Relaxed point defects in SnSi2Ge5 (I-4)

Each is one defect in a periodic cell, named by the atoms that it adds and removes. Nearby atoms may have rearranged, and its site needn't be the most stable one. Unless it was free, the lattice is the bulk crystal's, which may come from another functional.

One interstitial Sn atom (Ge30Si12Sn7, charge -1, atomic moments summing to 0.5 μB), loosely relaxed in r2SCAN:
49
Lattice="2.861 -8.583 -5.705 2.861 8.583 -5.705 8.583 -2.861 5.705" pbc="T T T"
Si 5.744 -2.796 -8.501
Si 5.671 2.868 -8.55
Ge 4.426 -4.316 -7.162
Ge 7.022 -1.302 -7.131
Ge 4.357 1.427 -7.133
Sn 2.868 -2.823 -5.695
Sn 8.57 -2.846 -5.722
Sn 14.287 -2.847 -5.683
Si 5.689 0.07 -5.673
Si 5.649 -5.686 -5.641
Ge 7.351 1.183 -4.365
Ge 10.174 -1.392 -4.251
Ge 4.219 4.652 -4.345
Ge 4.318 -7.022 -4.181
Ge 7.079 -4.388 -4.217
Ge 4.334 -1.264 -4.183
Ge 12.869 -4.384 -4.126
Sn 4.796 2.244 -3.678
Ge 5.71 -2.841 -2.853
Si 8.703 -0.108 -2.912
Si 2.73 -0.006 -2.851
Ge 11.4 2.846 -2.882
Ge 5.722 -8.565 -2.846
Si 8.598 -5.689 -2.849
Ge 11.491 -2.868 -2.838
Ge 6.893 2.033 -1.978
Ge 9.763 1.57 -1.58
Ge 9.932 -9.903 -1.482
Ge 7.286 -7.192 -1.495
Ge 4.137 -4.198 -1.483
Ge 9.905 -4.19 -1.459
Ge 1.451 -1.502 -1.511
Ge 7.269 -1.477 -1.493
Ge 7.379 4.352 -1.448
Ge 3.937 1.402 -1.325
Sn 5.766 -5.649 -0.055
Si 2.855 -2.768 -0.052
Sn 11.32 0.143 -0.103
Si 8.589 -8.569 -0.024
Si 8.584 -2.816 -0.018
Sn 5.766 0.067 -0.003
Si 8.656 2.974 0.045
Ge 9.933 -7.249 1.466
Ge 7.244 -4.128 1.462
Ge 4.24 -1.496 1.468
Ge 9.921 -1.459 1.451
Ge 7.265 1.626 1.489
Si 5.763 -2.792 2.823
Ge 8.599 0.062 2.86

One interstitial Sn atom (Ge30Si12Sn7, charge -3, atomic moments summing to 0.5 μB), loosely relaxed in r2SCAN:
49
Lattice="2.861 -8.583 -5.705 2.861 8.583 -5.705 8.583 -2.861 5.705" pbc="T T T"
Si 5.603 -2.747 -8.509
Ge 8.542 0.016 -8.546
Ge 4.596 0.374 -8.267
Ge 4.334 -4.278 -7.118
Ge 6.949 -1.285 -7.14
Sn 5.016 2.476 -6.212
Si 5.72 -5.647 -5.72
Sn 8.541 -2.774 -5.666
Si 5.666 0.061 -5.709
Sn 8.509 2.886 -5.688
Si 5.664 5.687 -5.698
Si 11.344 0.011 -5.637
Ge 4.391 -7.054 -4.321
Ge 7.063 -4.344 -4.199
Ge 4.318 -1.224 -4.215
Ge 12.64 -4.354 -4.141
Ge 10.011 -1.282 -4.12
Ge 7.079 1.29 -4.144
Ge 4.236 4.547 -4.074
Si 2.828 -5.821 -2.988
Ge 5.687 2.913 -2.892
Si 8.525 -5.686 -2.815
Ge 5.744 -2.743 -2.848
Si 2.831 0.054 -2.816
Si 8.572 0.061 -2.787
Ge 11.423 2.883 -2.812
Si 8.491 5.742 -2.781
Ge 10.872 -1.954 -1.905
Ge 4.176 -4.155 -1.565
Ge 1.559 -1.476 -1.464
Ge 4.165 1.575 -1.464
Ge 9.803 -9.942 -1.361
Ge 7.215 -7.202 -1.435
Ge 9.807 -4.147 -1.445
Ge 7.259 -1.425 -1.412
Ge 9.789 1.623 -1.438
Ge 7.166 4.255 -1.41
Sn 11.349 -5.644 0.047
Sn 5.651 0.029 0.041
Si 8.499 2.918 0.029
Sn 11.389 5.642 0.018
Si 8.453 -2.887 0.087
Sn 11.06 0.205 0.266
Ge 9.894 -7.255 1.505
Ge 4.147 -1.555 1.506
Ge 7.156 1.575 1.527
Ge 7.102 -4.169 1.578
Ge 9.764 -1.556 1.632
Ge 8.464 0.035 2.988

One interstitial Ge atom (Ge31Si12Sn6, charge -2), loosely relaxed in r2SCAN:
49
Lattice="2.861 -8.583 -5.705 2.861 8.583 -5.705 8.583 -2.861 5.705" pbc="T T T"
Sn 5.709 -0.005 -11.373
Si 5.781 -2.797 -8.45
Ge 8.593 -0.014 -8.549
Si 5.658 2.856 -8.511
Ge 4.383 -4.28 -7.147
Ge 4.338 1.441 -7.083
Ge 6.98 -1.23 -7.045
Sn 8.576 -2.861 -5.76
Si 5.733 5.738 -5.667
Si 5.559 -5.68 -5.616
Si 5.67 0.215 -5.519
Ge 7.516 1.203 -4.358
Ge 10.227 -1.464 -4.262
Ge 7.07 -4.406 -4.246
Ge 4.29 4.512 -4.184
Ge 4.296 -7.037 -4.136
Ge 12.892 -4.437 -4.128
Ge 4.313 -1.239 -4.145
Ge 4.761 2.235 -3.513
Si 8.622 -5.699 -2.889
Ge 5.694 -2.86 -2.868
Si 8.758 -0.186 -2.934
Ge 11.362 2.795 -2.86
Ge 11.541 -2.906 -2.822
Si 2.63 -0.092 -2.8
Ge 6.82 2.161 -2.245
Ge 9.758 1.489 -1.558
Ge 9.957 -9.909 -1.492
Ge 7.338 -7.216 -1.544
Ge 4.149 -4.219 -1.463
Ge 9.882 -4.177 -1.474
Ge 7.244 -1.479 -1.527
Ge 7.427 4.363 -1.499
Ge 1.422 -1.616 -1.437
Ge 3.738 1.472 -1.428
Sn 5.769 0.266 -0.24
Sn 5.852 -5.659 -0.112
Si 8.61 -8.59 -0.028
Sn 11.422 -5.648 0.028
Si 8.562 -2.797 -0.031
Sn 11.349 0.149 -0.002
Si 8.663 2.963 0.001
Ge 4.313 -1.405 1.365
Ge 7.272 1.63 1.434
Ge 9.934 -7.259 1.479
Ge 7.26 -4.133 1.465
Ge 9.916 -1.494 1.467
Si 5.778 -2.745 2.773
Ge 8.597 0.072 2.841

One interstitial Ge atom (Ge31Si12Sn6, charge -4), loosely relaxed in r2SCAN:
49
Lattice="2.861 -8.583 -5.705 2.861 8.583 -5.705 8.583 -2.861 5.705" pbc="T T T"
Si 5.736 -2.741 -8.648
Ge 4.33 -4.2 -7.396
Ge 4.438 1.341 -7.284
Ge 7.062 -1.352 -7.205
Si 5.673 -5.594 -5.828
Sn 8.523 -2.929 -5.687
Si 5.699 -0.036 -5.749
Si 11.227 0.004 -5.661
Sn 8.534 2.879 -5.731
Ge 12.869 -4.261 -4.371
Ge 4.369 -6.968 -4.332
Ge 4.448 -1.486 -4.262
Ge 4.327 4.427 -4.251
Ge 7.094 -4.53 -4.194
Ge 9.941 -1.324 -4.155
Ge 7.026 1.306 -4.242
Ge 10.798 -6.806 -3.492
Si 2.981 -0.155 -2.974
Ge 5.674 -8.552 -2.912
Si 8.664 -5.785 -2.921
Si 2.852 -5.725 -2.939
Ge 11.385 -2.898 -2.872
Ge 5.555 2.765 -2.879
Ge 11.351 2.844 -2.91
Ge 5.805 -2.936 -2.844
Si 8.435 -0.041 -2.79
Si 8.273 5.609 -2.833
Ge 1.493 -1.507 -1.589
Ge 9.428 -10.023 -1.453
Ge 7.227 -7.174 -1.528
Ge 4.123 -4.207 -1.517
Ge 4.023 1.432 -1.53
Ge 9.804 1.513 -1.489
Ge 7.117 4.038 -1.454
Ge 9.71 -4.133 -1.436
Ge 7.022 -1.36 -1.314
Sn 11.348 -5.682 -0.072
Si 2.786 -2.834 -0.071
Sn 11.509 0.033 -0.145
Si 8.441 -2.707 0.067
Si 8.554 2.824 0.076
Sn 5.711 0.398 0.277
Ge 10.297 -1.768 1.204
Ge 9.876 -7.276 1.42
Ge 4.16 -1.49 1.375
Ge 7.101 -4.114 1.516
Ge 7.53 -0.656 2.151
Ge 9.694 -0.807 3.339
Sn 8.582 -2.655 5.445

One interstitial Ge atom (Ge31Si12Sn6, charge -1, atomic moments summing to 0.5 μB), relaxed in r2SCAN:
49
Lattice="2.861 -8.583 -5.705 2.861 8.583 -5.705 8.583 -2.861 5.705" pbc="T T T"
Sn 5.712 0.008 -11.39
Si 5.689 2.869 -8.559
Si 5.753 -2.8 -8.492
Ge 4.415 -4.312 -7.168
Ge 7.029 -1.294 -7.122
Ge 4.375 1.416 -7.142
Si 5.671 -5.681 -5.677
Sn 2.858 -2.825 -5.701
Sn 8.585 -2.831 -5.713
Si 5.683 0.072 -5.655
Ge 7.289 1.213 -4.316
Ge 4.262 4.545 -4.252
Ge 4.34 -7.02 -4.203
Ge 7.091 -4.394 -4.227
Ge 10.167 -1.372 -4.227
Ge 4.328 -1.277 -4.188
Ge 12.872 -4.401 -4.143
Ge 4.795 2.26 -3.661
Ge 5.73 -8.566 -2.852
Ge 5.711 -2.851 -2.86
Si 8.682 -0.082 -2.898
Si 2.722 -0.041 -2.856
Ge 11.402 2.843 -2.86
Si 8.602 -5.696 -2.845
Ge 11.498 -2.875 -2.841
Ge 6.752 2.14 -2.038
Ge 9.943 -9.897 -1.478
Ge 7.29 -7.202 -1.487
Ge 4.149 -4.209 -1.477
Ge 9.899 -4.184 -1.461
Ge 1.471 -1.536 -1.475
Ge 7.262 -1.481 -1.501
Ge 3.944 1.452 -1.452
Ge 9.803 1.533 -1.534
Ge 7.413 4.386 -1.439
Sn 5.752 0.103 -0.066
Sn 11.365 0.101 -0.055
Si 8.596 -8.575 -0.014
Sn 5.757 -5.674 -0.042
Si 2.852 -2.829 -0.005
Si 8.564 -2.821 -0.018
Si 8.647 2.954 0.033
Ge 4.248 -1.484 1.442
Ge 9.936 -7.245 1.472
Ge 7.236 -4.146 1.468
Ge 9.915 -1.489 1.453
Ge 7.251 1.615 1.477
Si 5.778 -2.765 2.809
Ge 8.597 0.059 2.85

One interstitial Ge atom (Ge31Si12Sn6, charge -3, atomic moments summing to 0.4 μB), loosely relaxed in r2SCAN:
49
Lattice="2.861 -8.583 -5.705 2.861 8.583 -5.705 8.583 -2.861 5.705" pbc="T T T"
Si 5.732 -2.751 -8.648
Ge 4.45 1.343 -7.271
Ge 4.57 -4.27 -7.219
Ge 7.057 -1.335 -7.218
Si 5.71 -0.028 -5.752
Sn 2.96 2.915 -5.845
Si 5.788 -5.67 -5.712
Sn 8.557 -2.859 -5.695
Sn 8.529 2.912 -5.682
Si 11.228 0.047 -5.612
Ge 12.894 -4.278 -4.355
Ge 4.35 -6.975 -4.294
Ge 4.446 -1.473 -4.285
Ge 7.127 -4.423 -4.163
Ge 7.031 1.299 -4.231
Ge 4.356 4.446 -4.241
Ge 9.981 -1.308 -4.124
Si 2.97 -0.192 -2.969
Ge 5.682 -8.522 -2.905
Si 2.866 -5.72 -2.921
Ge 11.436 -2.902 -2.887
Ge 5.599 2.774 -2.886
Ge 11.354 2.836 -2.925
Si 8.577 -5.673 -2.789
Ge 5.766 -2.914 -2.84
Si 8.475 -0.016 -2.819
Si 8.288 5.617 -2.84
Ge 1.468 -1.518 -1.574
Ge 4.026 1.436 -1.568
Ge 7.198 -7.169 -1.468
Ge 4.119 -4.204 -1.488
Ge 9.828 1.496 -1.48
Ge 7.113 4.083 -1.453
Ge 9.359 -10.01 -1.406
Ge 9.844 -4.155 -1.403
Ge 7.201 -1.47 -1.391
Sn 11.42 -5.769 -0.086
Si 2.783 -2.815 -0.063
Sn 5.608 0.074 -0.011
Si 8.577 2.879 0.024
Si 8.553 -2.765 0.104
Ge 10.311 -1.671 1.305
Ge 9.911 -7.285 1.453
Ge 4.123 -1.518 1.454
Ge 7.105 1.658 1.494
Ge 7.132 -4.09 1.556
Ge 7.51 -0.615 2.237
Ge 9.589 -0.709 3.405
Sn 8.604 -2.6 5.396

One interstitial Si atom (Ge30Si13Sn6, charge +2), loosely relaxed in r2SCAN:
49
Lattice="2.861 -8.583 -5.705 2.861 8.583 -5.705 8.583 -2.861 5.705" pbc="T T T"
Sn 5.733 -0.019 -11.377
Si 5.735 -2.84 -8.571
Si 5.712 2.857 -8.555
Ge 8.575 0.026 -8.537
Ge 7.027 -1.358 -7.175
Ge 4.397 1.366 -7.173
Ge 4.443 -4.251 -7.102
Si 5.694 -5.686 -5.679
Sn 8.55 -2.84 -5.681
Si 5.715 0.006 -5.717
Si 11.408 0.031 -5.686
Sn 8.54 2.863 -5.714
Ge 4.352 -7.029 -4.214
Ge 7.083 -4.403 -4.203
Ge 12.794 -4.419 -4.22
Ge 4.379 -1.307 -4.222
Ge 10.081 -1.328 -4.221
Ge 7.072 1.306 -4.223
Ge 4.359 4.428 -4.236
Ge 11.46 -2.851 -2.864
Si 2.868 -0.021 -2.861
Si 8.595 0.013 -2.871
Ge 5.731 2.886 -2.891
Si 8.566 -5.726 -2.842
Ge 5.702 -2.879 -2.848
Ge 11.48 2.84 -2.815
Si 8.54 5.689 -2.812
Ge 4.067 1.63 -1.571
Ge 7.251 -7.198 -1.457
Ge 4.151 -4.22 -1.474
Ge 9.922 -4.234 -1.512
Ge 1.549 -1.474 -1.463
Ge 7.238 -1.472 -1.505
Ge 9.888 1.502 -1.477
Ge 9.88 -9.955 -1.39
Ge 7.2 4.202 -1.421
Sn 5.594 0.125 -0.107
Sn 11.411 -5.686 0.038
Si 2.852 -2.853 -0.02
Si 8.59 -2.882 -0.023
Sn 11.45 0.029 -0.021
Si 8.585 2.857 -0.012
Si 7.16 -1.419 1.44
Ge 9.942 -7.274 1.49
Ge 7.228 -4.251 1.501
Ge 10.003 -1.552 1.471
Ge 4.184 -1.522 1.487
Ge 7.218 1.556 1.485
Ge 8.652 0.049 2.942

One interstitial Si atom (Ge30Si13Sn6, charge -2), loosely relaxed in r2SCAN:
49
Lattice="2.861 -8.583 -5.705 2.861 8.583 -5.705 8.583 -2.861 5.705" pbc="T T T"
Sn 5.703 -0.011 -11.347
Ge 8.615 -0.077 -8.543
Si 5.698 2.825 -8.515
Si 5.856 -2.795 -8.423
Ge 4.41 -4.282 -7.17
Ge 4.322 1.458 -7.082
Ge 6.886 -1.093 -6.966
Sn 8.539 -2.813 -5.807
Si 5.762 5.697 -5.666
Si 5.571 -5.701 -5.644
Si 5.334 0.668 -5.07
Ge 7.548 1.161 -4.366
Ge 7.1 -4.422 -4.288
Ge 10.265 -1.496 -4.285
Ge 4.231 4.462 -4.258
Ge 4.345 -7.074 -4.136
Ge 12.92 -4.464 -4.096
Ge 4.274 -1.267 -4.12
Si 4.789 2.354 -3.393
Si 8.632 -5.719 -2.909
Ge 5.714 -2.883 -2.898
Si 8.787 -0.233 -2.944
Ge 11.384 2.757 -2.859
Ge 11.557 -2.928 -2.797
Si 2.564 -0.171 -2.796
Ge 6.844 2.216 -2.282
Ge 7.355 -7.24 -1.564
Ge 7.252 -1.501 -1.552
Ge 9.701 1.516 -1.581
Ge 9.99 -9.919 -1.507
Ge 4.175 -4.239 -1.481
Ge 9.876 -4.195 -1.487
Ge 3.701 1.431 -1.495
Ge 7.441 4.408 -1.48
Ge 1.393 -1.658 -1.382
Sn 5.806 0.306 -0.329
Sn 5.866 -5.689 -0.126
Sn 11.264 0.143 -0.062
Si 8.642 -8.601 -0.043
Sn 11.434 -5.656 -0.001
Si 8.548 -2.829 -0.047
Si 8.661 2.996 0.016
Ge 4.361 -1.411 1.33
Ge 7.282 1.614 1.414
Ge 9.978 -7.284 1.471
Ge 7.276 -4.175 1.463
Ge 9.905 -1.536 1.451
Si 5.814 -2.757 2.755
Ge 8.625 0.064 2.825

One interstitial Si atom (Ge30Si13Sn6, charge -4), loosely relaxed in r2SCAN:
49
Lattice="2.861 -8.583 -5.705 2.861 8.583 -5.705 8.583 -2.861 5.705" pbc="T T T"
Si 5.728 -2.736 -8.659
Ge 4.314 -4.191 -7.406
Ge 4.439 1.338 -7.293
Ge 7.062 -1.352 -7.212
Si 5.665 -5.59 -5.837
Si 5.702 -0.032 -5.754
Sn 8.516 -2.93 -5.682
Si 11.238 -0.007 -5.682
Ge 12.858 -4.246 -4.377
Ge 4.363 -6.976 -4.349
Ge 4.456 -1.491 -4.267
Ge 7.101 -4.549 -4.191
Ge 9.957 -1.334 -4.161
Ge 7.032 1.312 -4.249
Ge 4.325 4.421 -4.243
Ge 10.784 -6.831 -3.494
Ge 5.677 -8.555 -2.925
Si 8.678 -5.757 -2.874
Si 2.853 -5.731 -2.949
Ge 5.813 -2.948 -2.853
Si 3.006 -0.171 -2.945
Ge 5.561 2.76 -2.87
Ge 11.352 2.828 -2.915
Ge 11.369 -2.912 -2.849
Si 8.445 -0.042 -2.806
Si 8.261 5.592 -2.839
Ge 1.489 -1.52 -1.586
Ge 9.441 -9.993 -1.537
Ge 7.228 -7.177 -1.532
Ge 4.121 -4.209 -1.528
Ge 4.039 1.427 -1.501
Ge 9.8 1.507 -1.484
Ge 9.664 -4.082 -1.372
Ge 7.117 4.036 -1.439
Ge 7.019 -1.355 -1.339
Sn 11.336 -5.664 -0.076
Si 2.784 -2.846 -0.072
Sn 11.516 0.031 -0.147
Sn 5.674 -5.702 -0.039
Si 8.555 2.818 0.084
Si 8.386 -2.602 0.175
Sn 5.729 0.367 0.293
Ge 10.347 -1.782 1.221
Ge 9.882 -7.283 1.405
Ge 4.159 -1.51 1.37
Ge 7.092 -4.127 1.525
Si 7.572 -0.634 2.138
Ge 9.67 -0.807 3.322
Sn 8.571 -2.647 5.412

One interstitial Si atom (Ge30Si13Sn6, charge +1, atomic moments summing to 0.5 μB), relaxed in r2SCAN:
49
Lattice="2.861 -8.583 -5.705 2.861 8.583 -5.705 8.583 -2.861 5.705" pbc="T T T"
Sn 5.741 -0.023 -11.378
Si 5.729 -2.843 -8.564
Ge 8.555 0.022 -8.537
Ge 7.021 -1.361 -7.16
Ge 4.407 1.37 -7.183
Ge 4.429 -4.276 -7.114
Si 5.705 -5.694 -5.684
Sn 8.555 -2.855 -5.685
Si 5.712 0.009 -5.71
Si 11.413 0.026 -5.692
Sn 2.88 2.875 -5.715
Sn 8.554 2.868 -5.709
Ge 4.359 -7.027 -4.213
Ge 7.088 -4.412 -4.196
Ge 12.791 -4.419 -4.219
Ge 4.39 -1.317 -4.215
Ge 10.073 -1.323 -4.22
Ge 7.071 1.317 -4.22
Ge 4.354 4.431 -4.237
Si 2.859 -5.723 -2.858
Ge 11.453 -2.852 -2.858
Si 2.898 -0.051 -2.861
Si 8.586 0.014 -2.861
Ge 5.728 2.895 -2.888
Si 8.563 5.732 -2.86
Si 8.56 -5.722 -2.841
Ge 5.715 -2.883 -2.847
Ge 11.468 2.823 -2.815
Ge 4.069 1.624 -1.588
Ge 7.246 -7.205 -1.464
Ge 4.153 -4.219 -1.468
Ge 9.906 -4.228 -1.493
Ge 1.545 -1.485 -1.479
Ge 7.238 -1.472 -1.486
Ge 9.885 1.489 -1.454
Ge 9.881 -9.963 -1.396
Ge 7.224 4.228 -1.45
Sn 5.566 0.134 -0.094
Sn 11.414 -5.689 0.033
Si 2.832 -2.851 -0.023
Si 8.591 -2.861 0.006
Si 8.57 2.865 -0.016
Si 7.156 -1.366 1.413
Ge 9.942 -7.277 1.494
Ge 7.226 -4.24 1.518
Ge 10.037 -1.571 1.492
Ge 4.153 -1.514 1.481
Ge 7.218 1.568 1.494
Ge 8.65 0.018 2.909

One interstitial Si atom (Ge30Si13Sn6, charge -1, atomic moments summing to 0.5 μB), loosely relaxed in r2SCAN:
49
Lattice="2.861 -8.583 -5.705 2.861 8.583 -5.705 8.583 -2.861 5.705" pbc="T T T"
Sn 5.677 0.064 -11.317
Si 5.711 2.842 -8.476
Si 5.799 -2.728 -8.423
Ge 4.401 -4.242 -7.152
Ge 7.28 -1.245 -7.116
Ge 4.342 1.385 -7.113
Sn 8.707 -2.948 -5.777
Si 5.613 -5.655 -5.657
Si 5.72 5.748 -5.661
Sn 8.476 2.784 -5.588
Ge 7.4 0.381 -5.141
Si 5.096 0.733 -4.955
Ge 7.085 -4.363 -4.258
Ge 4.194 4.519 -4.256
Ge 10.192 -1.396 -4.225
Ge 4.364 -7.013 -4.144
Ge 12.881 -4.396 -4.108
Ge 4.194 -1.285 -4.051
Si 4.889 2.454 -3.36
Si 8.56 -0.057 -3.026
Ge 5.883 -8.532 -2.895
Si 8.612 -5.665 -2.879
Ge 5.699 -2.855 -2.829
Ge 11.492 -2.891 -2.811
Ge 11.426 2.812 -2.841
Si 2.583 -0.1 -2.73
Ge 7.073 2.141 -2.664
Ge 9.801 1.466 -1.602
Ge 9.961 -9.858 -1.481
Ge 7.319 -7.111 -1.453
Ge 9.878 -4.171 -1.467
Ge 7.262 -1.46 -1.535
Ge 3.848 1.48 -1.46
Ge 7.526 4.264 -1.506
Ge 4.158 -4.233 -1.409
Ge 1.371 -1.565 -1.34
Sn 5.769 0.192 -0.19
Sn 11.306 0.078 -0.077
Si 8.604 -8.558 -0.009
Sn 11.404 -5.653 0.032
Si 8.532 -2.83 -0.036
Si 8.734 2.917 0.017
Ge 4.354 -1.458 1.375
Ge 7.257 1.641 1.429
Ge 9.973 -7.282 1.508
Ge 7.248 -4.196 1.465
Ge 9.889 -1.53 1.483
Si 5.842 -2.765 2.8
Ge 8.612 0.097 2.834

One interstitial Si atom (Ge30Si13Sn6, charge -3, atomic moments summing to 0.4 μB), loosely relaxed in r2SCAN:
49
Lattice="2.861 -8.583 -5.705 2.861 8.583 -5.705 8.583 -2.861 5.705" pbc="T T T"
Si 5.729 -2.746 -8.661
Ge 4.454 1.335 -7.286
Ge 4.557 -4.241 -7.213
Ge 7.068 -1.333 -7.232
Si 5.722 -0.024 -5.762
Sn 2.97 2.903 -5.849
Si 5.771 -5.662 -5.721
Sn 8.546 -2.866 -5.693
Si 11.246 0.034 -5.651
Sn 8.522 2.913 -5.697
Ge 12.884 -4.269 -4.37
Ge 4.345 -6.989 -4.315
Ge 4.47 -1.476 -4.286
Ge 7.137 -4.451 -4.159
Ge 7.038 1.3 -4.234
Ge 4.353 4.435 -4.236
Ge 10 -1.317 -4.146
Ge 5.695 -8.525 -2.929
Si 2.871 -5.727 -2.94
Ge 11.418 -2.916 -2.876
Si 3.004 -0.222 -2.937
Ge 5.596 2.758 -2.876
Ge 11.357 2.821 -2.93
Ge 5.779 -2.93 -2.839
Si 8.488 -0.026 -2.832
Si 8.266 5.569 -2.846
Si 8.6 -5.658 -2.748
Ge 1.464 -1.529 -1.571
Ge 9.363 -9.979 -1.523
Ge 7.194 -7.164 -1.476
Ge 4.109 -4.207 -1.499
Ge 4.036 1.422 -1.535
Ge 9.829 1.477 -1.476
Ge 7.179 -1.446 -1.399
Ge 7.1 4.06 -1.428
Ge 9.788 -4.083 -1.33
Sn 11.406 -5.74 -0.086
Si 2.779 -2.826 -0.061
Sn 5.62 0.086 0.03
Si 8.567 2.846 0.04
Si 8.484 -2.631 0.221
Ge 9.911 -7.297 1.437
Ge 10.37 -1.668 1.354
Ge 4.135 -1.546 1.451
Ge 7.12 1.629 1.539
Ge 7.12 -4.111 1.563
Si 7.551 -0.603 2.187
Ge 9.556 -0.665 3.395
Sn 8.594 -2.574 5.34

Ge in place of one Sn atom (Ge31Si12Sn5, charge -2), loosely relaxed in r2SCAN:
48
Lattice="2.861 -8.583 -5.705 2.861 8.583 -5.705 8.583 -2.861 5.705" pbc="T T T"
Si 5.732 -2.82 -8.557
Ge 4.431 -4.343 -7.196
Ge 7.078 -1.335 -7.187
Ge 4.423 1.409 -7.188
Si 5.631 -5.802 -5.7
Sn 8.553 -2.875 -5.691
Si 5.731 0.015 -5.732
Sn 2.872 2.877 -5.691
Ge 4.106 -7.307 -4.469
Ge 4.363 -1.312 -4.254
Ge 7.024 -4.461 -4.234
Ge 12.813 -4.376 -4.233
Ge 10.091 -1.324 -4.225
Ge 7.092 1.332 -4.228
Ge 4.372 4.44 -4.22
Si 2.898 -5.762 -2.959
Ge 5.702 -8.551 -2.95
Si 8.561 -5.736 -2.853
Ge 5.716 -2.868 -2.858
Si 2.88 -0.002 -2.861
Si 8.597 0.01 -2.861
Ge 11.476 -2.858 -2.837
Ge 5.734 2.884 -2.843
Ge 7.247 -7.238 -1.471
Ge 4.142 -4.233 -1.5
Ge 9.893 -4.226 -1.488
Ge 7.268 -1.489 -1.482
Ge 4.179 1.511 -1.471
Ge 9.911 1.523 -1.46
Ge 9.94 -9.917 -1.411
Ge 1.58 -1.45 -1.433
Ge 7.278 4.249 -1.447
Ge 10.908 5.173 -0.586
Si 8.59 -8.565 0.003
Sn 5.739 -5.69 -0.004
Sn 11.439 -5.734 -0.02
Si 8.573 -2.871 -0.018
Si 2.882 -2.842 -0.014
Sn 5.703 -0.018 0.003
Si 8.578 2.861 0.018
Ge 9.944 -7.264 1.493
Ge 7.241 -4.164 1.522
Ge 4.241 -1.585 1.511
Ge 9.944 -1.549 1.477
Ge 7.204 1.531 1.476
Ge 8.625 -5.7 2.88
Si 5.776 -2.852 2.909
Ge 8.589 0.012 2.858

Ge in place of one Si atom (Ge31Si11Sn6, charge -2), loosely relaxed in r2SCAN:
48
Lattice="2.861 -8.583 -5.705 2.861 8.583 -5.705 8.583 -2.861 5.705" pbc="T T T"
Si 5.721 -2.879 -8.546
Ge 4.956 3.514 -7.844
Ge 4.441 -4.394 -7.169
Ge 7.054 -1.375 -7.184
Ge 4.358 1.245 -7.145
Si 5.708 -5.812 -5.703
Sn 2.874 -2.896 -5.721
Sn 8.599 -2.878 -5.722
Si 5.731 -0.055 -5.695
Si 11.421 -0.004 -5.721
Sn 2.859 2.839 -5.696
Si 5.74 5.701 -5.705
Sn 2.958 -8.509 -5.61
Ge 7.084 -4.429 -4.27
Ge 12.828 -4.415 -4.255
Ge 4.354 -1.344 -4.21
Ge 10.077 -1.321 -4.226
Ge 7.095 1.316 -4.249
Ge 4.363 4.401 -4.218
Ge 4.213 -6.777 -4.024
Ge 5.642 -8.509 -2.914
Si 8.569 -5.731 -2.86
Ge 5.769 -2.869 -2.862
Ge 11.426 -2.907 -2.879
Si 8.591 0.013 -2.863
Ge 5.74 2.852 -2.859
Si 2.851 -0.018 -2.843
Ge 7.249 -7.248 -1.498
Ge 9.899 -4.249 -1.474
Ge 7.29 -1.487 -1.478
Ge 4.204 1.482 -1.483
Ge 9.91 1.505 -1.484
Ge 7.293 4.222 -1.486
Ge 9.912 -9.973 -1.415
Ge 4.264 -4.205 -1.445
Ge 1.532 -1.503 -1.438
Sn 5.763 -5.728 -0.006
Si 8.595 -2.855 -0.01
Sn 5.712 -0.031 0.022
Si 8.594 2.846 -0.019
Ge 9.826 -7.175 1.427
Ge 7.159 -4.086 1.469
Ge 4.149 -1.514 1.523
Ge 9.918 -1.538 1.515
Ge 7.223 1.54 1.483
Ge 8.515 -5.623 2.835
Si 5.689 -2.797 2.852
Ge 8.561 -0.006 2.891

Ge in place of one Si atom (Ge31Si11Sn6, charge -4), loosely relaxed in r2SCAN:
48
Lattice="2.861 -8.583 -5.705 2.861 8.583 -5.705 8.583 -2.861 5.705" pbc="T T T"
Sn 5.716 -0.023 -11.384
Si 5.754 -2.91 -8.644
Ge 7.138 -1.397 -7.376
Ge 4.361 1.379 -7.302
Ge 4.402 -4.312 -7.157
Ge 4.989 -0.807 -6.545
Sn 8.539 -2.842 -5.753
Si 5.706 -5.687 -5.711
Sn 2.872 2.789 -5.718
Si 5.734 5.679 -5.714
Sn 2.923 -2.754 -5.61
Sn 8.464 2.696 -5.547
Ge 9.977 -1.24 -4.285
Ge 6.78 0.962 -4.298
Ge 4.37 -7.022 -4.233
Ge 7.064 -4.383 -4.21
Ge 4.378 4.328 -4.238
Ge 12.795 -4.36 -4.127
Ge 4.532 -1.107 -4.091
Ge 5.811 -8.566 -2.935
Si 2.862 -5.703 -2.886
Si 8.577 -5.675 -2.856
Ge 11.306 -2.77 -2.93
Si 8.53 0.05 -2.881
Ge 5.78 2.784 -2.909
Ge 5.733 -2.878 -2.818
Si 2.809 0.005 -2.786
Ge 11.431 2.825 -2.83
Si 8.575 5.705 -2.848
Ge 9.911 -9.954 -1.472
Ge 7.265 -7.171 -1.463
Ge 9.885 -4.195 -1.454
Ge 7.335 -1.523 -1.466
Ge 4.147 1.536 -1.458
Ge 7.249 4.211 -1.454
Ge 4.227 -4.288 -1.427
Ge 1.524 -1.52 -1.432
Ge 9.879 1.471 -1.415
Sn 5.767 0.021 -0.056
Si 8.58 -8.577 -0.03
Si 8.567 -2.899 0.028
Si 8.604 2.904 0.033
Ge 4.29 -1.552 1.431
Ge 9.935 -7.259 1.46
Ge 7.177 -4.23 1.5
Ge 9.931 -1.592 1.526
Ge 7.211 1.585 1.506
Ge 8.599 0.013 2.843
